Relaxed structures from a DFT study of S on O's site in HfZrO4 (P21)

They can include metastable forms and reference structures, such as a clean host or a free molecule. Learned potentials proposed many of the starting structures, and made any amorphous part.

A periodic cell (Hf32O127SZr32, charge +2), relaxed in r2SCAN:
192
Lattice="10.1016 -10.1551 -0.0009 -10.1016 -10.1551 0.0009 -10.097 0 -10.5312" pbc="T T T"
Hf -19.392 -10.297 -10.467
O -17.541 -9.311 -10.471
Hf -13.985 -15.237 -10.388
Hf -8.937 -15.18 -10.371
Hf -13.956 -10.17 -10.36
Hf -3.877 -10.158 -10.362
Hf -8.919 -10.146 -10.363
Hf -8.925 -5.074 -10.369
Hf -13.98 -5.054 -10.341
O -2.869 -6.898 -9.854
O -7.991 -1.88 -9.899
O -7.89 -16.909 -9.766
O -12.935 -11.961 -9.843
O -2.891 -11.998 -9.847
O -7.895 -11.942 -9.836
O -12.934 -6.865 -9.818
O -7.884 -6.864 -9.834
O -5.238 -3.813 -9.351
O -10.303 -13.919 -9.323
O -5.25 -13.948 -9.322
O -10.291 -8.871 -9.337
O -5.245 -8.879 -9.334
O -15.24 -8.85 -9.287
O -0.238 -8.839 -9.324
O -10.286 -3.806 -9.328
O -10.345 -16.422 -9.157
O -0.275 -11.43 -9.161
O -5.22 -16.473 -9.118
O -15.292 -11.446 -9.12
O -10.271 -11.397 -9.133
O -5.231 -11.411 -9.121
O -10.271 -6.336 -9.132
O -5.223 -6.344 -9.133
S -17.829 -9.434 -8.808
O -12.999 -14.555 -8.629
O -7.965 -14.493 -8.598
O -2.873 -14.518 -8.612
O -12.98 -9.481 -8.572
O -2.898 -9.464 -8.604
O -7.935 -9.443 -8.609
O -7.929 -4.371 -8.609
Zr -13.902 -12.758 -8.076
Zr -8.912 -12.656 -8.061
Zr -3.859 -12.673 -8.056
Zr -13.904 -7.576 -8.062
Zr -8.907 -7.599 -8.069
Zr -3.864 -7.608 -8.067
Zr -8.856 -2.521 -8.079
Zr -9.012 -17.535 -8.033
Zr -11.302 -15.167 -7.709
Zr -6.251 -15.193 -7.725
Zr -11.248 -10.138 -7.719
Zr -6.225 -10.14 -7.735
Zr -1.183 -10.11 -7.718
Zr -11.249 -5.053 -7.731
Zr -6.225 -5.084 -7.738
Zr -15.939 -10.242 -7.557
O -12.205 -12.022 -7.206
O -7.194 -11.978 -7.185
O -2.148 -11.955 -7.185
O -12.213 -6.915 -7.179
O -7.196 -6.922 -7.178
O -2.146 -6.903 -7.191
O -7.114 -1.863 -7.192
O -7.25 -16.987 -7.143
O -4.858 -13.962 -6.674
O -9.909 -13.934 -6.659
O -9.883 -8.866 -6.661
O -4.849 -8.889 -6.675
O 0.248 -8.836 -6.705
O -9.891 -3.785 -6.674
O -4.862 -3.835 -6.678
O -14.803 -8.86 -6.554
O -4.857 -16.496 -6.485
O -4.839 -11.421 -6.465
O 0.237 -11.39 -6.509
O -4.844 -6.356 -6.458
O -9.88 -6.328 -6.462
O -9.942 -16.435 -6.45
O -14.814 -11.494 -6.394
O -9.871 -11.398 -6.448
O 2.909 -9.434 -6.089
O -7.249 -14.461 -5.963
O -2.184 -14.477 -5.975
O -2.16 -9.4 -5.96
O -7.24 -4.358 -5.955
O -2.218 -4.316 -5.965
O -12.226 -9.449 -5.919
O -7.228 -9.42 -5.929
Hf -6.207 -12.696 -5.453
Hf -1.14 -12.679 -5.459
Hf -6.213 -17.753 -5.437
Hf -11.251 -12.677 -5.432
Hf -11.242 -7.611 -5.426
Hf -6.211 -7.618 -5.434
Hf -1.173 -7.598 -5.421
Hf -6.223 -2.588 -5.42
Hf -8.909 -15.214 -5.088
Hf -3.859 -15.232 -5.115
Hf -3.836 -10.161 -5.125
Hf -8.905 -10.147 -5.077
Hf 1.211 -10.144 -5.12
Hf -8.924 -5.075 -5.09
Hf -3.874 -5.098 -5.085
Hf -13.901 -10.139 -5.013
O -2.843 -17.04 -4.577
O -2.815 -11.955 -4.569
O 2.219 -11.95 -4.584
O 2.21 -6.871 -4.57
O -7.847 -11.922 -4.526
O -7.88 -6.88 -4.527
O -2.846 -6.893 -4.545
O -2.789 -1.768 -4.514
O -5.228 -13.96 -4.078
O -0.187 -13.952 -4.069
O -10.262 -8.883 -4.051
O -5.215 -8.906 -4.093
O -0.183 -8.884 -4.09
O -5.246 -3.837 -4.06
O -0.185 -3.808 -4.074
O 4.846 -8.88 -4.044
O -5.234 -16.491 -3.888
O -0.175 -16.497 -3.863
O -10.248 -11.431 -3.869
O -5.181 -11.447 -3.884
O -0.152 -11.405 -3.893
O 4.889 -11.43 -3.859
O -0.163 -6.352 -3.868
O -5.228 -6.376 -3.834
O -7.927 -14.51 -3.354
O 2.187 -9.44 -3.393
O -2.897 -19.567 -3.311
O -2.887 -14.547 -3.347
O 2.166 -14.529 -3.334
O -2.911 -9.468 -3.326
O -2.889 -4.384 -3.347
O -7.909 -9.441 -3.223
Zr -3.89 -17.732 -2.801
Zr -8.913 -12.716 -2.807
Zr -3.818 -12.719 -2.799
Zr 1.193 -12.675 -2.806
Zr -8.909 -7.593 -2.786
Zr -3.877 -7.64 -2.772
Zr 1.2 -7.619 -2.8
Zr -3.889 -2.556 -2.794
Zr -6.157 -10.232 -2.587
Zr -6.224 -15.226 -2.48
Zr -1.172 -15.224 -2.472
Zr -11.325 -10.184 -2.518
Zr -1.168 -10.149 -2.489
Zr 3.885 -10.145 -2.465
Zr -6.242 -5.088 -2.455
Zr -1.182 -5.104 -2.492
O -2.16 -17.068 -1.931
O -2.135 -11.983 -1.935
O 2.894 -11.983 -1.931
O -7.253 -11.889 -1.876
O -2.157 -6.933 -1.932
O 2.902 -6.906 -1.934
O -2.211 -1.852 -1.92
O -7.212 -6.947 -1.832
O -4.88 -13.956 -1.415
O 0.185 -13.955 -1.408
O -9.93 -8.936 -1.426
O -5.075 -8.897 -1.372
O 0.173 -8.893 -1.416
O 5.257 -8.881 -1.394
O 0.17 -3.851 -1.42
O -4.877 -3.817 -1.396
O 0.084 -1.379 -1.282
O -4.859 -16.492 -1.218
O 0.2 -16.509 -1.197
O -4.855 -11.426 -1.209
O 0.203 -11.413 -1.212
O 5.235 -11.419 -1.196
O 0.202 -6.362 -1.202
O -4.826 -6.345 -1.178
O -2.207 -14.485 -0.712
O 2.854 -14.487 -0.699
O 7.945 -9.473 -0.687
O -2.242 -9.389 -0.72
O 2.846 -9.4 -0.722
O -2.212 -4.385 -0.715
O 2.844 -4.324 -0.728
Hf -1.207 -17.756 -0.188
Hf -6.247 -12.706 -0.167
Hf -1.157 -12.681 -0.178
Hf 3.875 -12.682 -0.167
Hf -1.164 -7.61 -0.175
Hf 3.878 -7.617 -0.171
Hf -1.262 -2.636 -0.179
Hf -6.177 -7.496 -0.07

A periodic cell (Hf32O127SZr32, charge +4), relaxed in r2SCAN:
192
Lattice="10.1016 -10.1551 -0.0009 -10.1016 -10.1551 0.0009 -10.097 0 -10.5312" pbc="T T T"
Hf -19.725 -10.069 -10.528
Hf -13.936 -15.274 -10.374
Hf -8.916 -15.202 -10.356
Hf -8.904 -10.146 -10.352
Hf -8.91 -5.082 -10.367
Hf -13.936 -10.165 -10.333
Hf -3.84 -10.174 -10.339
Hf -13.977 -5.057 -10.341
O -7.925 -17.122 -9.758
O -12.909 -11.951 -9.838
O -7.875 -11.953 -9.823
O -2.87 -12.018 -9.83
O -12.943 -6.883 -9.811
O -2.866 -6.916 -9.828
O -7.857 -6.84 -9.814
O -7.782 -1.692 -9.812
S -17.67 -10.344 -9.378
O -5.185 -3.846 -9.356
O -10.27 -13.922 -9.317
O -5.241 -13.949 -9.304
O -10.288 -8.872 -9.328
O -5.22 -8.886 -9.307
O -10.26 -3.787 -9.311
O -15.381 -8.87 -9.236
O -0.212 -8.745 -9.205
O -5.23 -16.479 -9.134
O -10.314 -16.414 -9.137
O -15.259 -11.472 -9.122
O -10.249 -11.398 -9.121
O -5.201 -11.407 -9.123
O -0.235 -11.421 -9.146
O -5.203 -6.357 -9.11
O -10.259 -6.33 -9.129
O -12.969 -14.553 -8.621
O -7.956 -14.563 -8.585
O -2.878 -14.54 -8.602
O -13.017 -9.468 -8.567
O -2.886 -9.481 -8.575
O -7.916 -9.434 -8.606
O -7.899 -4.286 -8.632
Zr -13.881 -12.75 -8.067
Zr -8.896 -12.671 -8.056
Zr -13.922 -7.572 -8.055
Zr -8.899 -7.602 -8.057
Zr -9.015 -17.572 -7.97
Zr -3.857 -12.681 -8.044
Zr -3.855 -7.617 -8.029
Zr -8.955 -2.596 -7.956
Zr -11.284 -15.167 -7.697
Zr -6.228 -15.202 -7.713
Zr -11.25 -10.139 -7.72
Zr -6.212 -10.145 -7.729
Zr -1.204 -10.138 -7.651
Zr -11.281 -5.087 -7.728
Zr -6.217 -5.083 -7.741
Zr -15.971 -10.198 -7.526
O -7.212 -17.071 -7.184
O -12.202 -12.013 -7.193
O -7.178 -11.991 -7.18
O -2.136 -11.98 -7.165
O -12.227 -6.921 -7.173
O -7.194 -6.893 -7.164
O -2.125 -6.905 -7.174
O -7.198 -1.757 -7.226
O -4.847 -13.96 -6.658
O -9.887 -8.873 -6.673
O 0.269 -8.872 -6.675
O -4.876 -3.811 -6.687
O -9.897 -13.94 -6.643
O -4.842 -8.883 -6.644
O -9.916 -3.812 -6.646
O -9.908 -16.451 -6.454
O -4.857 -16.488 -6.482
O -9.862 -11.403 -6.457
O -4.83 -11.419 -6.455
O 0.212 -11.423 -6.459
O -14.805 -8.841 -6.53
O -9.884 -6.336 -6.454
O -14.843 -11.457 -6.414
O -4.838 -6.345 -6.449
O 2.893 -9.407 -6.12
O -7.232 -14.483 -5.958
O -2.181 -14.491 -5.961
O -7.274 -4.298 -5.986
O -2.211 -4.306 -5.958
O -12.227 -9.455 -5.913
O -7.223 -9.407 -5.931
O -2.163 -9.402 -5.93
Hf -6.204 -17.748 -5.425
Hf -11.239 -12.675 -5.424
Hf -6.194 -12.698 -5.438
Hf -1.162 -12.695 -5.409
Hf -11.245 -7.618 -5.42
Hf -6.198 -7.614 -5.423
Hf -1.17 -7.601 -5.396
Hf -6.217 -2.573 -5.423
Hf -8.899 -15.21 -5.073
Hf -3.857 -15.234 -5.103
Hf -8.892 -10.154 -5.092
Hf 1.218 -10.15 -5.095
Hf -3.863 -10.146 -5.096
Hf -8.915 -5.081 -5.076
Hf -3.865 -5.091 -5.076
Hf -13.91 -10.128 -5.009
O -2.844 -17.049 -4.558
O 2.227 -11.955 -4.583
O -2.821 -11.942 -4.559
O 2.217 -6.872 -4.57
O -7.838 -11.928 -4.517
O -7.869 -6.863 -4.534
O -2.843 -6.891 -4.534
O -2.773 -1.738 -4.505
O -5.216 -13.957 -4.061
O -0.17 -13.954 -4.051
O -10.248 -8.891 -4.082
O -5.232 -8.9 -4.054
O -0.172 -8.887 -4.071
O -5.247 -3.821 -4.068
O -0.173 -3.804 -4.056
O 4.845 -8.868 -4.017
O -5.232 -16.487 -3.881
O -0.178 -16.497 -3.858
O -10.231 -11.437 -3.874
O -5.19 -11.428 -3.869
O -0.142 -11.409 -3.869
O 4.894 -11.424 -3.86
O -0.159 -6.35 -3.867
O -5.217 -6.367 -3.828
O 2.204 -9.447 -3.391
O -2.901 -19.562 -3.278
O -7.924 -14.523 -3.342
O -2.864 -14.534 -3.35
O 2.178 -14.54 -3.326
O -2.907 -9.469 -3.31
O -2.885 -4.378 -3.339
O -7.919 -9.454 -3.213
Zr -3.892 -17.719 -2.791
Zr -8.883 -12.714 -2.795
Zr -3.788 -12.699 -2.821
Zr 1.212 -12.673 -2.79
Zr -8.89 -7.571 -2.818
Zr -3.867 -7.642 -2.761
Zr 1.208 -7.623 -2.792
Zr -3.883 -2.551 -2.791
Zr -11.33 -10.211 -2.588
Zr -6.226 -15.242 -2.48
Zr -1.149 -15.201 -2.463
Zr -6.181 -10.236 -2.548
Zr -1.157 -10.15 -2.472
Zr -1.17 -5.097 -2.483
Zr 3.907 -10.143 -2.443
Zr -6.227 -5.09 -2.45
O -2.174 -17.049 -1.891
O -7.181 -11.983 -1.866
O -2.097 -12.01 -1.935
O 2.921 -11.994 -1.922
O -2.148 -6.928 -1.923
O 2.915 -6.912 -1.923
O -2.192 -1.859 -1.921
O -7.204 -6.963 -1.829
O -10.01 -8.808 -1.509
O -4.818 -13.982 -1.417
O 0.221 -13.947 -1.387
O 0.19 -8.889 -1.403
O 5.321 -8.891 -1.359
O -4.862 -3.82 -1.391
O 0.193 -3.84 -1.399
O -9.98 -11.508 -1.282
O -5.047 -8.911 -1.332
O -4.859 -16.497 -1.203
O 0.215 -16.476 -1.193
O -4.784 -11.436 -1.223
O 0.227 -11.409 -1.199
O 5.257 -11.421 -1.19
O -4.821 -6.351 -1.176
O 0.216 -6.358 -1.2
O -2.161 -14.509 -0.688
O 2.883 -14.528 -0.67
O -2.226 -9.399 -0.703
O 2.874 -9.402 -0.712
O -2.191 -4.387 -0.698
O 2.866 -4.296 -0.711
O 8.148 -9.586 -0.559
O -7.463 -9.586 -0.257
Hf -1.205 -17.662 -0.181
Hf -6.04 -12.79 -0.246
Hf -1.126 -12.678 -0.164
Hf 3.896 -12.688 -0.157
Hf -1.156 -7.611 -0.172
Hf -1.248 -2.635 -0.185
Hf 3.901 -7.625 -0.145
Hf -6.166 -7.512 -0.089

A periodic cell (Hf32O127SZr32, charge +1, atomic moments summing to 0.8 μB), relaxed in r2SCAN:
192
Lattice="10.1016 -10.1551 -0.0009 -10.1016 -10.1551 0.0009 -10.097 0 -10.5312" pbc="T T T"
Hf -19.183 -10.198 -10.512
Hf -13.983 -15.24 -10.387
Hf -8.944 -15.198 -10.379
Hf -13.949 -10.161 -10.371
Hf -3.878 -10.15 -10.362
Hf -8.926 -10.142 -10.359
Hf -13.991 -5.071 -10.354
Hf -8.927 -5.058 -10.358
O -7.953 -1.86 -9.914
O -7.925 -17.014 -9.797
O -12.921 -11.956 -9.836
O -2.882 -11.974 -9.844
O -7.897 -11.947 -9.835
O -12.949 -6.877 -9.828
O -7.898 -6.864 -9.836
O -2.874 -6.891 -9.85
O -10.294 -18.979 -9.36
O -5.256 -13.956 -9.324
O -10.296 -13.919 -9.33
O -15.326 -8.893 -9.285
O -10.3 -8.865 -9.33
O -5.245 -8.878 -9.33
O -10.288 -3.787 -9.323
O -5.233 -3.818 -9.347
O -10.354 -16.419 -9.159
O -0.251 -11.409 -9.202
O -5.244 -16.5 -9.124
O -15.261 -11.466 -9.124
O -10.269 -11.396 -9.132
O -5.234 -11.414 -9.122
O -10.281 -6.326 -9.132
O -5.233 -6.343 -9.128
O -12.995 -14.553 -8.629
O -7.973 -14.54 -8.598
O -2.891 -14.527 -8.608
O -13.015 -9.471 -8.574
O -7.94 -9.438 -8.611
O -2.885 -9.445 -8.612
O -7.938 -4.358 -8.608
S -8.021 -19.827 -8.303
Zr -13.9 -12.76 -8.069
Zr -8.913 -12.664 -8.064
Zr -3.862 -12.675 -8.06
Zr -13.933 -7.565 -8.071
Zr -8.912 -7.592 -8.067
Zr -3.869 -7.601 -8.061
Zr -8.867 -2.475 -8.092
Zr -9.013 -17.545 -8.031
Zr -11.3 -15.168 -7.708
Zr -6.24 -15.204 -7.727
Zr -11.265 -10.134 -7.728
Zr -6.23 -10.137 -7.732
Zr -1.174 -10.118 -7.747
Zr -6.235 -5.065 -7.732
Zr -11.256 -5.034 -7.734
Zr -15.925 -10.236 -7.63
O -7.24 -17.024 -7.152
O -12.214 -12.011 -7.203
O -7.196 -11.983 -7.194
O -2.144 -11.962 -7.201
O -12.239 -6.898 -7.186
O -7.204 -6.909 -7.186
O -2.157 -6.886 -7.189
O -7.075 -1.943 -7.206
O -9.912 -13.93 -6.658
O -4.864 -13.95 -6.669
O -9.903 -8.86 -6.67
O -4.862 -8.879 -6.664
O 0.175 -8.807 -6.658
O -9.89 -3.767 -6.676
O -4.852 -3.828 -6.666
O -14.839 -8.846 -6.569
O -4.861 -16.482 -6.478
O -9.943 -16.432 -6.452
O -9.887 -11.396 -6.469
O -4.847 -11.411 -6.459
O 0.213 -11.386 -6.488
O -9.898 -6.319 -6.467
O -4.851 -6.349 -6.459
O -14.825 -11.472 -6.403
O -7.249 -14.472 -5.962
O -2.189 -14.47 -5.973
O 2.925 -9.47 -5.969
O -7.242 -9.411 -5.954
O -2.195 -9.402 -5.966
O -2.217 -4.307 -5.963
O -12.251 -9.437 -5.935
O -7.229 -4.371 -5.938
Hf -1.16 -12.673 -5.454
Hf -6.213 -17.739 -5.427
Hf -11.257 -12.668 -5.43
Hf -6.216 -12.677 -5.437
Hf -11.263 -7.6 -5.435
Hf -6.221 -7.61 -5.431
Hf -1.196 -7.6 -5.419
Hf -6.225 -2.57 -5.421
Hf -8.917 -15.207 -5.084
Hf -3.867 -15.213 -5.108
Hf -8.919 -10.139 -5.095
Hf -3.876 -10.143 -5.092
Hf 1.17 -10.146 -5.082
Hf -8.929 -5.063 -5.096
Hf -3.885 -5.08 -5.087
Hf -13.921 -10.132 -5.021
O -2.854 -17.025 -4.575
O 2.203 -11.954 -4.579
O -7.895 -11.946 -4.568
O -2.842 -11.943 -4.57
O -7.902 -6.877 -4.552
O -2.863 -6.875 -4.552
O 2.199 -6.872 -4.569
O -2.806 -1.768 -4.521
O -5.242 -13.947 -4.072
O -0.197 -13.943 -4.071
O -10.292 -8.873 -4.07
O -5.25 -8.877 -4.053
O -0.201 -8.872 -4.064
O -5.242 -3.814 -4.052
O -0.195 -3.798 -4.069
O 4.839 -8.869 -4.041
O -5.239 -16.482 -3.882
O -0.186 -16.487 -3.868
O -10.271 -11.416 -3.876
O -0.168 -11.402 -3.878
O 4.882 -11.418 -3.853
O -0.179 -6.337 -3.862
O -5.231 -11.406 -3.849
O -5.238 -6.346 -3.847
O -2.895 -14.52 -3.351
O 2.161 -9.445 -3.362
O -2.901 -19.562 -3.319
O -7.944 -14.522 -3.345
O 2.155 -14.525 -3.334
O -7.947 -9.448 -3.31
O -2.9 -9.441 -3.332
O -2.892 -4.371 -3.341
Zr -3.89 -17.73 -2.795
Zr -8.915 -12.696 -2.818
Zr -3.863 -12.677 -2.804
Zr 1.189 -12.678 -2.803
Zr -8.921 -7.593 -2.807
Zr -3.882 -7.61 -2.779
Zr 1.184 -7.599 -2.795
Zr -3.878 -2.54 -2.788
Zr -6.234 -15.217 -2.473
Zr -1.187 -15.211 -2.476
Zr -11.314 -10.16 -2.506
Zr -6.238 -10.152 -2.453
Zr -1.181 -10.136 -2.472
Zr 3.873 -10.141 -2.461
Zr -6.242 -5.077 -2.453
Zr -1.186 -5.074 -2.469
O -2.172 -17.045 -1.934
O -7.214 -11.98 -1.93
O -2.154 -11.972 -1.931
O 2.895 -11.986 -1.929
O -7.216 -6.923 -1.89
O -2.161 -6.912 -1.921
O 2.898 -6.909 -1.933
O -2.182 -1.831 -1.917
O -4.872 -13.957 -1.417
O 0.182 -13.955 -1.409
O -9.957 -8.897 -1.446
O -4.905 -8.885 -1.371
O 0.181 -8.876 -1.404
O 5.239 -8.875 -1.398
O -4.876 -3.81 -1.393
O 0.174 -3.81 -1.407
O -9.953 -11.458 -1.271
O -4.866 -16.492 -1.213
O 0.194 -16.502 -1.205
O -4.862 -11.421 -1.187
O 0.203 -11.41 -1.21
O 5.238 -11.414 -1.196
O -4.868 -6.35 -1.18
O 0.201 -6.338 -1.2
O -2.204 -14.483 -0.707
O 2.843 -14.486 -0.693
O -2.199 -9.405 -0.695
O 2.846 -9.406 -0.707
O 7.906 -9.428 -0.703
O -2.211 -4.354 -0.697
O 2.853 -4.345 -0.713
O -7.31 -9.423 -0.595
Hf -1.208 -17.755 -0.19
Hf -6.232 -12.713 -0.175
Hf -1.16 -12.679 -0.182
Hf 3.876 -12.683 -0.166
Hf -1.163 -7.599 -0.172
Hf 3.871 -7.613 -0.166
Hf -1.214 -2.565 -0.168
Hf -6.246 -7.614 -0.132

A periodic cell (Hf32O127SZr32, charge +3, atomic moments summing to 0.8 μB), relaxed in r2SCAN:
192
Lattice="10.1016 -10.1551 -0.0009 -10.1016 -10.1551 0.0009 -10.097 0 -10.5312" pbc="T T T"
Hf -19.111 -10.23 -10.523
Hf -13.974 -15.258 -10.396
Hf -8.948 -15.179 -10.399
Hf -13.94 -10.17 -10.386
Hf -8.924 -10.149 -10.355
Hf -3.87 -10.15 -10.37
Hf -8.927 -5.065 -10.366
Hf -13.984 -5.079 -10.349
O -2.865 -6.916 -9.859
O -7.9 -16.989 -9.798
O -12.898 -11.952 -9.828
O -7.891 -11.963 -9.826
O -2.856 -11.953 -9.826
O -12.952 -6.894 -9.82
O -7.89 -6.855 -9.834
O -7.845 -1.684 -9.791
O -5.225 -3.835 -9.352
O -10.044 -18.994 -9.313
O -5.263 -13.961 -9.319
O -10.291 -13.913 -9.323
O -15.379 -8.933 -9.3
O -10.307 -8.869 -9.326
O -5.226 -8.885 -9.333
O -10.274 -3.781 -9.326
O -10.39 -16.411 -9.194
O -15.212 -11.517 -9.16
O -0.187 -11.407 -9.168
O -5.233 -16.516 -9.115
O -10.257 -11.393 -9.119
O -5.222 -11.414 -9.132
O -5.23 -6.352 -9.135
O -10.275 -6.327 -9.14
O -12.992 -14.577 -8.632
O -8.002 -14.599 -8.573
O -2.888 -14.519 -8.612
O -13.055 -9.493 -8.567
O -7.929 -9.433 -8.621
O -2.839 -9.422 -8.625
O -7.922 -4.322 -8.628
Zr -8.973 -17.404 -8.074
Zr -13.86 -12.79 -8.069
Zr -8.914 -12.666 -8.053
Zr -3.88 -12.682 -8.065
Zr -13.941 -7.596 -8.061
Zr -8.909 -7.602 -8.064
Zr -3.863 -7.59 -8.07
Zr -8.884 -2.511 -8.058
Zr -11.297 -15.157 -7.699
Zr -6.227 -15.196 -7.73
Zr -15.933 -10.327 -7.75
Zr -1.22 -10.186 -7.737
Zr -11.267 -10.136 -7.732
Zr -6.223 -10.138 -7.731
S 1.886 -9.567 -7.675
Zr -11.264 -5.058 -7.746
Zr -6.228 -5.066 -7.744
O -12.199 -12.019 -7.203
O -7.189 -11.99 -7.195
O -2.158 -11.974 -7.194
O -12.251 -6.907 -7.193
O -7.205 -6.897 -7.188
O -2.143 -6.89 -7.18
O -7.081 -1.898 -7.208
O -7.202 -17.026 -7.14
O -4.857 -13.947 -6.661
O -9.912 -8.869 -6.671
O -4.844 -8.879 -6.669
O -9.905 -3.798 -6.68
O -4.863 -3.815 -6.664
O -9.908 -13.927 -6.643
O -14.989 -8.872 -6.601
O 0.223 -8.864 -6.648
O -4.832 -16.472 -6.472
O -9.939 -16.434 -6.459
O -14.83 -11.451 -6.458
O -9.889 -11.393 -6.462
O -4.845 -11.409 -6.459
O -9.904 -6.333 -6.471
O -4.846 -6.34 -6.466
O 0.174 -11.441 -6.426
O 2.677 -9.533 -6.228
O -7.235 -14.48 -5.959
O -2.19 -14.488 -5.98
O -12.296 -9.412 -5.961
O -7.239 -9.408 -5.964
O -2.161 -9.399 -5.958
O -7.246 -4.344 -5.954
O -2.226 -4.3 -5.974
Hf -6.16 -17.654 -5.402
Hf -11.254 -12.665 -5.419
Hf -6.214 -12.675 -5.433
Hf -1.192 -12.729 -5.43
Hf -11.266 -7.605 -5.438
Hf -6.217 -7.61 -5.437
Hf -1.228 -7.571 -5.402
Hf -6.23 -2.573 -5.423
Hf -8.911 -15.2 -5.083
Hf -3.86 -15.197 -5.095
Hf -8.915 -10.139 -5.093
Hf -3.875 -10.14 -5.088
Hf -8.928 -5.081 -5.098
Hf -3.897 -5.065 -5.09
Hf -13.942 -10.128 -5.043
Hf 1.035 -10.24 -4.933
O -2.855 -17.022 -4.562
O 2.194 -11.96 -4.555
O -7.893 -11.949 -4.561
O -2.849 -11.946 -4.567
O -7.898 -6.881 -4.557
O 2.206 -6.875 -4.579
O -2.858 -6.86 -4.55
O -2.821 -1.756 -4.539
O -0.187 -13.96 -4.064
O -5.241 -13.941 -4.062
O -10.299 -8.88 -4.075
O -5.247 -8.871 -4.056
O 4.811 -8.862 -4.077
O -5.249 -3.806 -4.053
O -0.196 -3.801 -4.065
O -0.248 -8.878 -4.03
O -5.241 -16.472 -3.889
O -0.186 -16.499 -3.869
O -10.272 -11.419 -3.868
O 4.87 -11.412 -3.881
O -5.23 -6.338 -3.853
O -0.175 -6.34 -3.87
O -5.233 -11.398 -3.848
O -0.196 -11.437 -3.812
O -2.886 -14.513 -3.351
O 2.186 -9.43 -3.433
O -2.917 -19.572 -3.322
O -7.944 -14.518 -3.347
O 2.161 -14.54 -3.332
O -7.943 -9.45 -3.309
O -2.911 -9.442 -3.326
O -2.894 -4.361 -3.347
Zr -3.873 -17.734 -2.794
Zr -8.916 -12.694 -2.817
Zr -3.867 -12.672 -2.797
Zr 1.21 -12.721 -2.764
Zr -8.915 -7.599 -2.806
Zr -3.885 -7.606 -2.774
Zr 1.186 -7.592 -2.796
Zr -3.875 -2.533 -2.797
Zr -6.24 -15.208 -2.465
Zr -1.188 -15.23 -2.473
Zr -11.311 -10.158 -2.505
Zr -6.236 -10.144 -2.454
Zr 3.883 -10.139 -2.462
Zr -6.229 -5.076 -2.452
Zr -1.19 -5.068 -2.471
Zr -1.213 -10.129 -2.424
O -2.156 -17.07 -1.91
O -2.173 -11.959 -1.909
O 2.904 -11.973 -1.926
O -7.242 -11.95 -1.887
O -7.205 -6.916 -1.892
O -2.157 -6.912 -1.92
O 2.895 -6.9 -1.931
O -2.175 -1.834 -1.919
O -4.875 -13.957 -1.414
O 0.177 -13.971 -1.404
O -9.944 -8.907 -1.443
O -4.891 -8.882 -1.372
O 0.195 -8.877 -1.398
O 5.25 -8.877 -1.406
O -4.868 -3.804 -1.388
O 0.172 -3.807 -1.407
O -4.867 -16.495 -1.223
O 0.209 -16.512 -1.206
O -9.941 -11.453 -1.249
O -4.868 -11.423 -1.191
O 0.204 -11.422 -1.193
O 5.25 -11.408 -1.209
O -4.856 -6.343 -1.186
O 0.204 -6.335 -1.211
O -2.201 -14.489 -0.709
O 2.837 -14.464 -0.699
O -2.193 -9.397 -0.677
O 2.848 -9.408 -0.728
O 7.944 -9.44 -0.675
O -2.205 -4.354 -0.692
O 2.837 -4.307 -0.717
O -7.293 -9.389 -0.575
Hf -1.174 -17.779 -0.182
Hf -6.22 -12.715 -0.174
Hf -1.157 -12.684 -0.175
Hf 3.885 -12.677 -0.169
Hf -6.228 -7.603 -0.15
Hf -1.154 -7.59 -0.169
Hf 3.873 -7.619 -0.166
Hf -1.214 -2.567 -0.17

A periodic cell (Hf16O63SZr16, charge +2), relaxed in r2SCAN:
96
Lattice="-0.0046 0 10.5321 10.0993 0 5.2652 -0.0023 10.1551 5.266" pbc="T T T"
S 1.792 0.366 2.39
Zr 1.155 2.844 2.368
O 2.89 3.21 3.355
O 0.728 1.051 3.521
O 0.16 6.292 3.881
O 5.361 1.285 3.951
O 0.177 3.733 4.059
O 7.934 0.673 4.566
O 2.818 5.839 4.561
O 3.043 0.622 4.696
Hf 3.888 2.53 5.141
Hf 1.161 5.072 5.449
Hf 6.263 0.009 5.504
O 7.212 3.246 5.951
O 2.207 3.283 5.965
O 2.204 8.431 5.956
O 9.882 1.346 6.401
O 4.866 1.288 6.544
O 4.856 6.347 6.463
O 4.857 3.822 6.661
O 2.172 0.668 7.243
O 7.203 0.707 7.218
O 2.155 5.806 7.174
O 7.194 5.764 7.162
Zr 1.184 2.537 7.697
Zr 6.206 2.574 7.743
Zr 6.255 7.563 7.722
Zr 1.217 7.671 7.712
Zr 3.847 5.085 8.065
Zr 8.872 5.095 8.066
Zr 4.159 10.083 8.207
O 2.897 3.215 8.596
O 7.952 3.23 8.604
O 3.015 8.192 8.614
O 7.948 8.281 8.592
O 0.115 1.242 9.006
O 5.244 6.331 9.145
O 0.199 6.365 9.118
O 5.251 1.264 9.199
O 0.192 3.8 9.296
O 5.242 3.804 9.322
O 0.196 8.882 9.342
O 5.344 8.858 9.369
O 8.033 0.757 9.792
O 7.871 5.782 9.832
O 2.79 0.744 9.936
O 2.873 5.769 9.859
Hf 3.869 2.535 10.365
Hf 8.825 2.602 10.42
Hf 3.896 7.577 10.376
Hf 8.884 7.575 10.37
Hf 1.133 5.122 10.632
Hf 6.259 0.01 10.701
Hf 6.171 5.095 10.706
Hf 1.292 10.059 10.77
O 2.17 3.278 11.191
O 7.193 3.299 11.237
O 2.209 8.252 11.259
O 7.226 8.333 11.253
O 10.013 1.286 11.525
O 9.91 6.351 11.743
O 4.813 1.25 11.813
O 4.82 6.339 11.772
O 9.829 8.861 11.843
O 4.824 3.809 11.92
O 9.884 3.809 11.926
O 4.862 8.894 11.963
O 7.233 0.789 12.405
O 7.19 5.787 12.446
O 2.07 5.646 12.489
Zr 6.193 2.594 13.011
Zr 1.183 7.56 13.031
Zr 6.205 7.604 13.017
Zr 8.913 5.113 13.323
Zr 8.861 10.087 13.266
Zr 3.843 5.08 13.352
Zr 3.884 10.148 13.378
O 7.903 3.28 13.857
O 2.893 8.309 13.883
O 7.932 8.333 13.867
O 5.214 6.341 14.41
O 5.209 3.812 14.588
O 0.162 8.821 14.55
O 5.246 8.884 14.633
O 7.895 5.839 15.09
Hf 8.873 2.549 15.574
Hf 3.863 7.618 15.645
Hf 8.946 7.627 15.631
Hf 1.003 10.144 15.799
Hf 6.209 5.071 15.942
O 7.316 8.424 16.521
O 9.894 6.387 16.997
O 9.826 3.902 17.117
O 4.946 8.881 17.217
O 9.976 8.89 17.215
Zr 8.863 10.102 18.526
